Relaxed structures from a DFT study of Cl substituting for Si at the coincidence interface of Si-terminated CoSi2(111) with bcc Ta(110)

They can include metastable forms and reference structures, such as a clean host or a free molecule. Learned potentials proposed many of the starting structures, and made any amorphous part.

A periodic cell (ClCo40Si79Ta64), relaxed in r2SCAN with the first 46 atoms held:
184
Lattice="-7.5171 6.51 0 -11.2757 -6.51 0 -0.9638 0.3663 21.6601" pbc="T T T"
Co -14.222 -3.535 0.444
Co -8.584 -0.28 0.444
Si -12.315 -4.67 0.644
Si -6.677 -1.415 0.644
Si -8.768 -4.629 0.677
Si -3.13 -1.374 0.677
Si -12.531 1.862 0.696
Si -6.893 5.117 0.696
Si -10.67 -1.389 0.8
Si -14.338 -1.29 0.833
Si -5.032 1.866 0.8
Si -8.7 1.965 0.833
Ta -9.664 -2.753 18.799
Ta -4.026 0.502 18.799
Ta -12.078 1.443 18.819
Ta -6.44 4.698 18.819
Ta -12.563 -4.245 18.931
Ta -6.924 -0.99 18.931
Ta -17.401 0.978 18.903
Ta -14.606 2.638 18.903
Ta -11.763 4.233 18.903
Ta -8.968 5.893 18.903
Ta -15.198 -3.142 18.991
Ta -12.2 -1.425 18.959
Ta -14.822 -0.315 18.952
Ta -9.559 0.113 18.991
Ta -6.562 1.83 18.959
Ta -9.183 2.94 18.952
Si -11.538 -5.493 20.914
Si -13.61 -2.161 20.919
Si -5.9 -2.238 20.914
Si -7.972 1.094 20.919
Si -15.421 1.192 20.938
Si -9.783 4.447 20.938
Si -9.727 -1.806 21.067
Si -11.273 0.977 21.098
Si -4.089 1.449 21.067
Si -5.635 4.232 21.098
Co -11.519 -3.186 21.329
Co -5.881 0.069 21.329
Co -7.893 -3.146 21.434
Co -13.409 0.112 21.387
Co -2.255 0.109 21.434
Co -7.771 3.367 21.387
Co -17.198 -0.037 21.517
Co -11.56 3.218 21.517
Si -10.673 -3.493 2.181
Si -6.952 -3.498 2.165
Si -16.324 -0.263 2.223
Si -12.578 -0.232 2.227
Si -5.031 -0.233 2.179
Si -1.307 -0.24 2.167
Si -10.687 2.995 2.22
Si -6.938 3.025 2.232
Si -14.591 -3.439 2.571
Si -8.957 -0.181 2.567
Co -8.83 -4.582 2.944
Co -12.616 -4.521 2.871
Co -6.983 -1.258 2.853
Co -3.186 -1.319 2.939
Co -12.609 1.931 2.952
Co -6.966 5.19 2.958
Co -10.79 -1.356 3.065
Co -14.461 -1.268 3.121
Co -5.149 1.901 3.074
Co -8.827 1.99 3.115
Si -10.731 -5.659 3.711
Si -8.829 -2.42 3.748
Si -5.092 -2.399 3.672
Si -3.193 0.835 3.771
Si -14.473 0.889 3.82
Si -8.831 4.148 3.821
Si -12.619 -2.395 3.906
Si -10.768 0.887 3.85
Si -6.981 0.863 3.898
Si -5.128 4.144 3.859
Si -12.613 -4.576 5.223
Si -6.957 -1.319 5.195
Si -3.167 -1.326 5.247
Si -8.815 -4.594 5.252
Si -10.76 -1.285 5.346
Si -12.629 1.91 5.275
Si -6.983 5.179 5.285
Si -14.489 -1.296 5.407
Si -8.846 1.95 5.395
Si -5.125 1.964 5.362
Co -5.089 -2.434 5.934
Co -10.754 -5.686 5.998
Co -8.797 -2.347 6.022
Co -3.176 0.895 6.065
Co -8.841 4.13 6.149
Co -6.982 0.796 6.243
Co -14.489 0.881 6.159
Co -10.758 0.871 6.156
Co -5.115 4.131 6.166
Co -12.611 -2.447 6.254
Si -10.625 -3.513 6.541
Si -5.01 -0.267 6.587
Si -14.559 -3.472 6.935
Si -6.998 -3.452 6.861
Si -16.408 -0.182 6.888
Si -12.634 -0.214 6.945
Si -8.917 -0.217 6.946
Si -1.366 -0.214 6.878
Si -6.989 3.041 6.944
Si -10.737 3.056 6.852
Si -5.112 -2.472 8.15
Si -10.881 -5.672 8.284
Si -8.946 -2.32 8.285
Si -3.312 0.933 8.32
Si -14.558 0.938 8.418
Si -10.838 0.945 8.414
Si -8.918 4.209 8.413
Si -5.176 4.192 8.433
Si -12.92 -2.305 8.477
Si -7.29 1.013 8.463
Co -11.011 -3.434 8.667
Co -5.426 -0.257 8.722
Co -7.104 -3.485 9.336
Co -12.646 -0.208 9.339
Co -16.491 -0.034 9.258
Co -7 3.097 9.346
Co -10.851 3.204 9.252
Co -14.693 -3.441 9.44
Co -1.508 -0.184 9.381
Co -9.105 -0.079 9.408
Si -9.27 -4.304 9.673
Si -10.805 -1.552 9.712
Si -3.589 -1.066 9.661
Si -5.221 1.684 9.73
Si -12.617 1.962 9.85
Si -7.002 5.26 9.835
Si -12.583 -4.432 9.86
Si -14.646 -1.116 9.858
Si -8.993 2.185 9.867
Cl -6.606 -1.469 10.225
Ta -10.994 -3.446 11.782
Ta -13.626 -2.355 11.843
Ta -8.373 -1.854 11.803
Ta -5.307 -0.191 11.849
Ta -18.879 0.242 11.827
Ta -2.706 1.345 11.829
Ta -16.301 -1.042 11.874
Ta -13.463 0.513 11.88
Ta -8.002 0.976 11.892
Ta -10.657 2.193 11.878
Ta -13.217 3.39 11.913
Ta -7.809 3.811 11.877
Ta -10.875 -0.58 11.974
Ta -15.98 1.768 11.963
Ta -5.236 2.684 11.979
Ta -10.341 4.981 11.959
Ta -12.497 -4.304 14.19
Ta -9.686 -2.673 14.211
Ta -12.282 -1.469 14.237
Ta -6.867 -1.05 14.199
Ta -4.035 0.58 14.233
Ta -17.445 0.977 14.216
Ta -12.037 1.374 14.246
Ta -11.795 4.227 14.248
Ta -6.397 4.639 14.244
Ta -8.964 5.879 14.233
Ta -15.064 -3.08 14.258
Ta -14.863 -0.252 14.252
Ta -9.436 0.167 14.261
Ta -6.632 1.793 14.252
Ta -14.615 2.612 14.256
Ta -9.216 3.004 14.254
Ta -11.114 -3.498 16.526
Ta -8.267 -1.862 16.547
Ta -5.476 -0.246 16.53
Ta -18.834 0.175 16.537
Ta -2.624 1.391 16.548
Ta -16.026 1.802 16.54
Ta -13.204 3.425 16.54
Ta -10.381 5.052 16.541
Ta -13.682 -2.282 16.591
Ta -16.254 -1.048 16.563
Ta -10.862 -0.649 16.566
Ta -13.455 0.552 16.556
Ta -8.042 0.978 16.593
Ta -10.616 2.207 16.568
Ta -5.225 2.603 16.568
Ta -7.815 3.815 16.552

A periodic cell (ClCo40Si79Ta64), relaxed in r2SCAN with the first 46 atoms held:
184
Lattice="-7.5171 6.51 0 -11.2757 -6.51 0 -0.9638 0.3663 21.6601" pbc="T T T"
Co -14.222 -3.535 0.444
Co -8.584 -0.28 0.444
Si -12.315 -4.67 0.644
Si -6.677 -1.415 0.644
Si -8.768 -4.629 0.677
Si -3.13 -1.374 0.677
Si -12.531 1.862 0.696
Si -6.893 5.117 0.696
Si -10.67 -1.389 0.8
Si -14.338 -1.29 0.833
Si -5.032 1.866 0.8
Si -8.7 1.965 0.833
Ta -9.664 -2.753 18.799
Ta -4.026 0.502 18.799
Ta -12.078 1.443 18.819
Ta -6.44 4.698 18.819
Ta -12.563 -4.245 18.931
Ta -6.924 -0.99 18.931
Ta -17.401 0.978 18.903
Ta -14.606 2.638 18.903
Ta -11.763 4.233 18.903
Ta -8.968 5.893 18.903
Ta -15.198 -3.142 18.991
Ta -12.2 -1.425 18.959
Ta -14.822 -0.315 18.952
Ta -9.559 0.113 18.991
Ta -6.562 1.83 18.959
Ta -9.183 2.94 18.952
Si -11.538 -5.493 20.914
Si -13.61 -2.161 20.919
Si -5.9 -2.238 20.914
Si -7.972 1.094 20.919
Si -15.421 1.192 20.938
Si -9.783 4.447 20.938
Si -9.727 -1.806 21.067
Si -11.273 0.977 21.098
Si -4.089 1.449 21.067
Si -5.635 4.232 21.098
Co -11.519 -3.186 21.329
Co -5.881 0.069 21.329
Co -7.893 -3.146 21.434
Co -13.409 0.112 21.387
Co -2.255 0.109 21.434
Co -7.771 3.367 21.387
Co -17.198 -0.037 21.517
Co -11.56 3.218 21.517
Si -10.673 -3.512 2.183
Si -6.946 -3.507 2.159
Si -16.308 -0.281 2.222
Si -1.302 -0.254 2.172
Si -12.571 -0.243 2.225
Si -5.027 -0.241 2.185
Si -10.696 2.995 2.214
Si -6.923 3.007 2.235
Si -14.564 -3.461 2.576
Si -8.96 -0.203 2.562
Co -6.983 -1.272 2.846
Co -8.816 -4.596 2.933
Co -12.608 -4.55 2.91
Co -12.605 1.925 2.949
Co -6.949 5.17 2.945
Co -3.186 -1.326 2.955
Co -10.792 -1.381 3.062
Co -14.443 -1.29 3.125
Co -5.114 1.885 3.088
Co -8.838 1.983 3.08
Si -10.707 -5.682 3.69
Si -8.829 -2.44 3.741
Si -5.101 -2.409 3.672
Si -3.193 0.813 3.833
Si -14.461 0.868 3.813
Si -10.766 0.865 3.831
Si -6.978 0.858 3.834
Si -8.821 4.132 3.797
Si -12.61 -2.419 3.934
Si -5.101 4.118 3.854
Si -8.782 -4.608 5.235
Si -6.984 -1.308 5.184
Si -12.61 -4.601 5.268
Si -3.206 -1.374 5.256
Si -10.752 -1.329 5.346
Si -12.614 1.888 5.271
Si -6.926 5.138 5.253
Si -14.463 -1.349 5.428
Si -8.879 1.941 5.356
Si -5.09 1.923 5.393
Co -5.133 -2.454 5.942
Co -10.687 -5.698 5.952
Co -8.791 -2.377 6.018
Co -14.462 0.842 6.143
Co -10.752 0.814 6.127
Co -7.035 0.846 6.113
Co -8.818 4.101 6.116
Co -3.157 0.803 6.156
Co -5.094 4.105 6.165
Co -12.594 -2.476 6.301
Si -10.613 -3.552 6.543
Si -5.205 -0.306 6.645
Si -1.184 -0.293 6.667
Si -7.027 -3.509 6.849
Si -10.747 3.022 6.766
Si -16.381 -0.202 6.892
Si -8.871 -0.23 6.915
Si -6.965 2.998 6.939
Si -14.554 -3.506 7.027
Si -12.614 -0.228 6.96
Si -5.216 -2.531 8.157
Si -10.88 -5.67 8.277
Si -8.893 -2.348 8.28
Cl -3.084 0.152 8.299
Si -7.004 0.824 8.379
Si -14.524 0.935 8.398
Si -10.746 0.856 8.395
Si -8.775 4.129 8.414
Si -5.116 4.16 8.425
Si -12.913 -2.273 8.524
Co -11.02 -3.403 8.659
Co -5.13 -0.373 8.905
Co -10.725 3.06 9.028
Co -16.482 -0.013 9.246
Co -7.147 -3.486 9.36
Co -12.592 -0.158 9.382
Co -8.901 -0.217 9.374
Co -6.885 2.952 9.353
Co -1.274 -0.293 9.519
Co -14.659 -3.267 9.572
Si -9.308 -4.294 9.686
Si -10.752 -1.518 9.716
Si -5.016 1.658 9.731
Si -8.923 2.051 9.782
Si -12.561 -4.426 9.883
Si -6.878 -1.237 9.901
Si -14.617 -1.012 9.891
Si -12.598 2.062 9.864
Si -6.864 5.152 9.865
Si -4.316 -1.981 10.292
Ta -10.988 -3.412 11.8
Ta -8.404 -1.874 11.811
Ta -18.85 0.261 11.778
Ta -2.738 1.463 11.828
Ta -10.678 2.366 11.805
Ta -7.842 3.795 11.841
Ta -13.594 -2.276 11.868
Ta -16.263 -1.063 11.889
Ta -10.862 -0.467 11.945
Ta -5.375 -0.163 11.865
Ta -13.448 0.577 11.876
Ta -8 0.931 11.853
Ta -16.01 1.722 11.957
Ta -5.293 2.709 11.968
Ta -13.389 3.45 11.985
Ta -10.248 5.169 12.022
Ta -12.493 -4.259 14.206
Ta -9.7 -2.647 14.221
Ta -12.273 -1.429 14.237
Ta -6.897 -1.02 14.237
Ta -9.445 0.204 14.248
Ta -4.057 0.624 14.245
Ta -17.46 0.987 14.21
Ta -12.031 1.42 14.24
Ta -6.655 1.814 14.242
Ta -9.227 3.04 14.228
Ta -6.404 4.641 14.235
Ta -8.962 5.92 14.239
Ta -15.071 -3.063 14.266
Ta -14.863 -0.236 14.261
Ta -14.641 2.626 14.276
Ta -11.802 4.283 14.268
Ta -11.119 -3.478 16.53
Ta -5.484 -0.232 16.546
Ta -18.833 0.188 16.533
Ta -16.035 1.8 16.547
Ta -7.819 3.825 16.548
Ta -13.683 -2.26 16.597
Ta -8.273 -1.856 16.555
Ta -16.258 -1.048 16.564
Ta -10.865 -0.626 16.562
Ta -13.457 0.571 16.559
Ta -8.05 0.986 16.582
Ta -2.624 1.415 16.552
Ta -10.621 2.23 16.56
Ta -5.231 2.613 16.574
Ta -13.207 3.441 16.551
Ta -10.385 5.073 16.553

A periodic cell (ClCo40Si79Ta64), relaxed in r2SCAN with the first 46 atoms held:
184
Lattice="-7.5171 6.51 0 -11.2757 -6.51 0 -0.9638 0.3663 21.6601" pbc="T T T"
Co -14.222 -3.535 0.444
Co -8.584 -0.28 0.444
Si -12.315 -4.67 0.644
Si -6.677 -1.415 0.644
Si -8.768 -4.629 0.677
Si -3.13 -1.374 0.677
Si -12.531 1.862 0.696
Si -6.893 5.117 0.696
Si -10.67 -1.389 0.8
Si -14.338 -1.29 0.833
Si -5.032 1.866 0.8
Si -8.7 1.965 0.833
Ta -9.664 -2.753 18.799
Ta -4.026 0.502 18.799
Ta -12.078 1.443 18.819
Ta -6.44 4.698 18.819
Ta -12.563 -4.245 18.931
Ta -6.924 -0.99 18.931
Ta -17.401 0.978 18.903
Ta -14.606 2.638 18.903
Ta -11.763 4.233 18.903
Ta -8.968 5.893 18.903
Ta -15.198 -3.142 18.991
Ta -12.2 -1.425 18.959
Ta -14.822 -0.315 18.952
Ta -9.559 0.113 18.991
Ta -6.562 1.83 18.959
Ta -9.183 2.94 18.952
Si -11.538 -5.493 20.914
Si -13.61 -2.161 20.919
Si -5.9 -2.238 20.914
Si -7.972 1.094 20.919
Si -15.421 1.192 20.938
Si -9.783 4.447 20.938
Si -9.727 -1.806 21.067
Si -11.273 0.977 21.098
Si -4.089 1.449 21.067
Si -5.635 4.232 21.098
Co -11.519 -3.186 21.329
Co -5.881 0.069 21.329
Co -7.893 -3.146 21.434
Co -13.409 0.112 21.387
Co -2.255 0.109 21.434
Co -7.771 3.367 21.387
Co -17.198 -0.037 21.517
Co -11.56 3.218 21.517
Si -10.671 -3.49 2.181
Si -6.951 -3.494 2.168
Si -16.324 -0.263 2.221
Si -12.574 -0.224 2.225
Si -5.037 -0.229 2.184
Si -1.313 -0.239 2.17
Si -10.703 3.006 2.215
Si -6.94 3.028 2.23
Si -14.58 -3.43 2.568
Si -8.953 -0.168 2.567
Co -8.83 -4.585 2.943
Co -12.613 -4.519 2.87
Co -6.983 -1.256 2.862
Co -3.2 -1.315 2.95
Co -12.612 1.941 2.961
Co -6.969 5.192 2.958
Co -14.454 -1.259 3.114
Co -10.782 -1.347 3.064
Co -5.137 1.912 3.062
Co -8.846 2.011 3.093
Si -10.731 -5.654 3.707
Si -8.826 -2.426 3.741
Si -5.1 -2.396 3.71
Si -3.192 0.84 3.767
Si -14.471 0.893 3.826
Si -10.772 0.898 3.849
Si -8.844 4.16 3.815
Si -5.121 4.153 3.845
Si -12.613 -2.394 3.89
Si -6.988 0.886 3.851
Si -12.607 -4.57 5.223
Si -6.97 -1.292 5.208
Si -8.812 -4.608 5.253
Si -10.769 -1.294 5.338
Si -3.211 -1.313 5.268
Si -12.634 1.933 5.29
Si -5.111 1.976 5.34
Si -6.986 5.193 5.276
Si -14.468 -1.291 5.397
Si -8.897 2.001 5.36
Co -10.756 -5.691 5.997
Co -8.796 -2.385 6.02
Co -5.133 -2.423 6.004
Co -7.033 0.877 6.112
Co -3.171 0.91 6.064
Co -8.878 4.156 6.148
Co -12.596 -2.436 6.237
Co -14.479 0.87 6.159
Co -10.765 0.886 6.165
Co -5.083 4.151 6.15
Si -10.63 -3.528 6.547
Si -5.039 -0.246 6.596
Si -8.953 -0.272 6.761
Si -6.98 3.163 6.816
Si -14.529 -3.459 6.932
Si -7 -3.48 6.89
Si -16.4 -0.183 6.892
Si -1.364 -0.21 6.891
Si -10.78 3.079 6.891
Si -12.619 -0.205 6.958
Si -10.854 -5.678 8.285
Si -5.245 -2.398 8.296
Si -8.869 -2.304 8.313
Si -3.236 0.942 8.326
Cl -7.144 0.957 8.293
Si -14.54 0.927 8.422
Si -10.75 0.913 8.449
Si -8.905 4.166 8.418
Si -5.144 4.152 8.43
Si -12.852 -2.282 8.464
Co -10.957 -3.429 8.68
Co -5.301 -0.165 8.785
Co -10.86 3.212 9.246
Co -16.482 -0.071 9.261
Co -6.976 3.028 9.334
Co -7.115 -3.487 9.404
Co -12.606 -0.196 9.354
Co -1.454 -0.216 9.381
Co -14.594 -3.387 9.45
Co -8.99 -0.204 9.489
Si -9.247 -4.331 9.679
Si -10.77 -1.532 9.717
Si -3.583 -1.074 9.693
Si -5.009 1.722 9.823
Si -6.969 5.185 9.83
Si -12.531 -4.443 9.861
Si -14.607 -1.099 9.865
Si -12.606 1.975 9.852
Si -6.854 -1.269 9.959
Si -9.037 2.185 9.953
Ta -10.968 -3.457 11.796
Ta -8.359 -1.926 11.847
Ta -5.331 -0.19 11.799
Ta -18.853 0.215 11.811
Ta -2.691 1.348 11.821
Ta -13.601 -2.344 11.861
Ta -16.276 -1.063 11.877
Ta -13.446 0.533 11.88
Ta -7.992 0.9 11.867
Ta -10.688 2.213 11.925
Ta -13.242 3.473 11.854
Ta -7.804 3.788 11.889
Ta -10.871 -0.568 11.98
Ta -15.973 1.716 11.963
Ta -5.253 2.691 12.034
Ta -10.318 4.989 11.982
Ta -12.492 -4.314 14.193
Ta -9.682 -2.688 14.225
Ta -12.273 -1.473 14.245
Ta -6.862 -1.058 14.213
Ta -4.032 0.575 14.224
Ta -17.44 0.963 14.218
Ta -14.61 2.615 14.244
Ta -11.803 4.23 14.232
Ta -6.39 4.626 14.249
Ta -8.957 5.876 14.237
Ta -15.054 -3.089 14.271
Ta -14.853 -0.254 14.255
Ta -9.432 0.166 14.267
Ta -12.041 1.374 14.259
Ta -6.644 1.777 14.259
Ta -9.219 3.008 14.266
Ta -11.112 -3.504 16.529
Ta -8.262 -1.867 16.548
Ta -5.473 -0.248 16.532
Ta -18.835 0.168 16.533
Ta -2.621 1.39 16.546
Ta -16.024 1.796 16.543
Ta -13.201 3.427 16.54
Ta -10.383 5.055 16.545
Ta -13.678 -2.282 16.594
Ta -16.25 -1.053 16.568
Ta -10.862 -0.655 16.571
Ta -13.454 0.555 16.555
Ta -8.044 0.972 16.596
Ta -10.615 2.204 16.571
Ta -5.221 2.6 16.574
Ta -7.814 3.809 16.557

A periodic cell (ClCo40Si79Ta64), relaxed in r2SCAN with the first 46 atoms held:
184
Lattice="-7.5171 6.51 0 -11.2757 -6.51 0 -0.9638 0.3663 21.6601" pbc="T T T"
Co -14.222 -3.535 0.444
Co -8.584 -0.28 0.444
Si -12.315 -4.67 0.644
Si -6.677 -1.415 0.644
Si -8.768 -4.629 0.677
Si -3.13 -1.374 0.677
Si -12.531 1.862 0.696
Si -6.893 5.117 0.696
Si -10.67 -1.389 0.8
Si -14.338 -1.29 0.833
Si -5.032 1.866 0.8
Si -8.7 1.965 0.833
Ta -9.664 -2.753 18.799
Ta -4.026 0.502 18.799
Ta -12.078 1.443 18.819
Ta -6.44 4.698 18.819
Ta -12.563 -4.245 18.931
Ta -6.924 -0.99 18.931
Ta -17.401 0.978 18.903
Ta -14.606 2.638 18.903
Ta -11.763 4.233 18.903
Ta -8.968 5.893 18.903
Ta -15.198 -3.142 18.991
Ta -12.2 -1.425 18.959
Ta -14.822 -0.315 18.952
Ta -9.559 0.113 18.991
Ta -6.562 1.83 18.959
Ta -9.183 2.94 18.952
Si -11.538 -5.493 20.914
Si -13.61 -2.161 20.919
Si -5.9 -2.238 20.914
Si -7.972 1.094 20.919
Si -15.421 1.192 20.938
Si -9.783 4.447 20.938
Si -9.727 -1.806 21.067
Si -11.273 0.977 21.098
Si -4.089 1.449 21.067
Si -5.635 4.232 21.098
Co -11.519 -3.186 21.329
Co -5.881 0.069 21.329
Co -7.893 -3.146 21.434
Co -13.409 0.112 21.387
Co -2.255 0.109 21.434
Co -7.771 3.367 21.387
Co -17.198 -0.037 21.517
Co -11.56 3.218 21.517
Si -10.678 -3.508 2.181
Si -6.96 -3.506 2.163
Si -16.322 -0.279 2.223
Si -1.31 -0.252 2.173
Si -12.58 -0.241 2.227
Si -5.038 -0.237 2.183
Si -10.704 2.995 2.218
Si -6.937 3.015 2.235
Si -14.581 -3.455 2.573
Si -8.967 -0.196 2.563
Co -6.994 -1.269 2.841
Co -8.833 -4.599 2.939
Co -12.618 -4.543 2.884
Co -3.198 -1.326 2.945
Co -12.619 1.926 2.95
Co -6.963 5.176 2.956
Co -10.799 -1.377 3.057
Co -14.457 -1.285 3.12
Co -5.136 1.893 3.066
Co -8.846 1.987 3.086
Si -10.733 -5.678 3.708
Si -8.835 -2.438 3.741
Si -5.112 -2.401 3.667
Si -3.204 0.816 3.795
Si -14.479 0.869 3.814
Si -10.778 0.869 3.828
Si -6.986 0.856 3.842
Si -8.843 4.142 3.8
Si -12.619 -2.421 3.915
Si -5.124 4.121 3.861
Si -12.632 -4.618 5.245
Si -8.83 -4.632 5.238
Si -6.984 -1.299 5.196
Si -10.769 -1.328 5.339
Si -3.225 -1.339 5.272
Si -12.64 1.886 5.274
Si -6.977 5.142 5.286
Si -14.489 -1.346 5.412
Si -8.876 1.934 5.367
Si -5.125 1.922 5.364
Co -5.165 -2.448 5.925
Co -10.76 -5.722 5.991
Co -8.812 -2.384 6.012
Co -14.5 0.832 6.143
Co -10.77 0.818 6.117
Co -7.018 0.825 6.126
Co -3.204 0.849 6.101
Co -8.847 4.107 6.107
Co -5.111 4.089 6.17
Co -12.617 -2.49 6.264
Si -10.637 -3.555 6.537
Si -5.102 -0.284 6.74
Si -10.778 3.029 6.746
Si -7.046 -3.519 6.819
Si -1.361 -0.26 6.891
Si -16.413 -0.225 6.888
Si -12.636 -0.246 6.937
Si -8.886 -0.229 6.899
Si -6.995 2.994 6.936
Si -14.556 -3.537 6.987
Si -5.3 -2.552 8.145
Si -10.848 -5.692 8.273
Si -8.898 -2.352 8.278
Si -6.999 0.797 8.366
Si -3.176 0.825 8.404
Si -14.549 0.911 8.41
Si -10.779 0.855 8.38
Si -8.851 4.142 8.386
Si -5.139 4.134 8.427
Si -12.896 -2.316 8.486
Co -10.988 -3.432 8.665
Co -5.079 -0.43 8.964
Co -10.826 3.053 8.989
Co -12.634 -0.223 9.342
Co -1.339 -0.242 9.337
Co -16.486 -0.062 9.263
Co -6.895 2.915 9.34
Co -7.13 -3.486 9.389
Co -8.937 -0.195 9.353
Co -14.643 -3.417 9.469
Si -9.273 -4.332 9.671
Si -10.771 -1.527 9.692
Si -12.548 -4.482 9.847
Si -6.961 -1.213 9.849
Si -5.059 1.596 9.775
Si -12.607 1.959 9.809
Si -8.968 2.091 9.771
Si -6.928 5.132 9.842
Si -14.634 -1.115 9.857
Cl -4.108 -1.79 10.444
Ta -10.967 -3.423 11.771
Ta -13.594 -2.303 11.848
Ta -8.354 -1.88 11.83
Ta -18.854 0.239 11.784
Ta -8.013 0.958 11.841
Ta -10.635 2.306 11.838
Ta -16.27 -1.054 11.883
Ta -10.861 -0.507 11.932
Ta -5.429 -0.152 11.892
Ta -13.448 0.562 11.859
Ta -2.686 1.463 11.865
Ta -15.98 1.736 11.948
Ta -13.3 3.456 11.906
Ta -7.823 3.804 11.868
Ta -5.264 2.687 11.975
Ta -10.202 5.184 12.197
Ta -12.475 -4.246 14.205
Ta -9.682 -2.651 14.208
Ta -12.261 -1.431 14.226
Ta -6.884 -1.028 14.222
Ta -9.439 0.196 14.238
Ta -4.036 0.616 14.247
Ta -17.431 0.991 14.197
Ta -12.022 1.413 14.226
Ta -6.647 1.805 14.248
Ta -14.62 2.625 14.243
Ta -9.21 3.04 14.244
Ta -6.371 4.638 14.25
Ta -15.057 -3.06 14.263
Ta -14.845 -0.236 14.25
Ta -11.803 4.258 14.279
Ta -8.89 5.941 14.326
Ta -11.108 -3.474 16.524
Ta -8.263 -1.854 16.545
Ta -5.48 -0.234 16.545
Ta -16.018 1.808 16.54
Ta -13.203 3.433 16.548
Ta -13.673 -2.256 16.595
Ta -16.241 -1.047 16.565
Ta -10.858 -0.633 16.559
Ta -18.817 0.197 16.551
Ta -13.446 0.572 16.55
Ta -8.047 0.983 16.583
Ta -2.619 1.417 16.558
Ta -10.614 2.222 16.566
Ta -5.219 2.611 16.57
Ta -7.807 3.818 16.552
Ta -10.379 5.071 16.573
